Relaxed crystal structures

Li2AgAl (F-43m), relaxed in PBE:
{"group": "F-43m", "cell": {"a": 6.307}, "sites": [["Li", "4a", 0, 0, 0], ["Li", "4c", 0.25, 0.25, 0.25], ["Ag", "4b", 0.5, 0.5, 0.5], ["Al", "4d", 0.75, 0.75, 0.75]]}

Li2AgBi (F-43m), relaxed in PBE:
{"group": "F-43m", "cell": {"a": 6.844}, "sites": [["Li", "4a", 0, 0, 0], ["Li", "4c", 0.25, 0.25, 0.25], ["Ag", "4b", 0.5, 0.5, 0.5], ["Bi", "4d", 0.75, 0.75, 0.75]]}

Li2AgSb (F-43m), relaxed in PBE:
{"group": "F-43m", "cell": {"a": 6.653}, "sites": [["Li", "4a", 0, 0, 0], ["Li", "4c", 0.25, 0.25, 0.25], ["Ag", "4b", 0.5, 0.5, 0.5], ["Sb", "4d", 0.75, 0.75, 0.75]]}

Li2AgAs (F-43m), relaxed in PBE:
{"group": "F-43m", "cell": {"a": 6.336}, "sites": [["Li", "4a", 0, 0, 0], ["Li", "4c", 0.25, 0.25, 0.25], ["Ag", "4b", 0.5, 0.5, 0.5], ["As", "4d", 0.75, 0.75, 0.75]]}

Li2AgAs (P63/mmc), relaxed in PBE:
{"group": "P6_3/mmc", "cell": {"a": 4.509, "c": 7.891}, "sites": [["Ag", "2b", 0, 0, 0.25], ["As", "2c", "1/3", "2/3", 0.25], ["Li", "4f", "1/3", "2/3", 0.5816]]}

LiAg2Sb (Fm-3m), relaxed in PBE:
{"group": "Fm-3m", "cell": {"a": 6.773}, "sites": [["Sb", "4a", 0, 0, 0], ["Li", "4b", 0.5, 0.5, 0.5], ["Ag", "8c", 0.25, 0.25, 0.25]]}

Li7Ag5Sb4 (P-43m), relaxed in PBE:
{"group": "P-43m", "cell": {"a": 6.691}, "sites": [["Ag", "1a", 0, 0, 0], ["Li", "3c", 0, 0.5, 0.5], ["Ag", "1b", 0.5, 0.5, 0.5], ["Ag", "3d", 0.5, 0, 0], ["Li", "4e", 0.2451, 0.2451, 0.2451], ["Sb", "4e", 0.7462, 0.7462, 0.7462]]}

Li5AgBi2 (P-4m2), relaxed in PBE:
{"group": "P-4m2", "cell": {"a": 4.825, "c": 6.697}, "sites": [["Ag", "1a", 0, 0, 0], ["Li", "1b", 0.5, 0.5, 0], ["Li", "1c", 0.5, 0.5, 0.5], ["Li", "1d", 0, 0, 0.5], ["Bi", "2g", 0, 0.5, 0.2636], ["Li", "2g", 0, 0.5, 0.7676]]}

Li5AgBi2 (I-42d), relaxed in PBE:
{"group": "I-42d", "cell": {"a": 6.764, "c": 13.57}, "sites": [["Ag", "4a", 0, 0, 0], ["Li", "4b", 0, 0, 0.5], ["Bi", "8d", 0.2667, 0.25, 0.125], ["Li", "8c", 0, 0, 0.2419], ["Li", "8d", 0.7542, 0.25, 0.125]]}
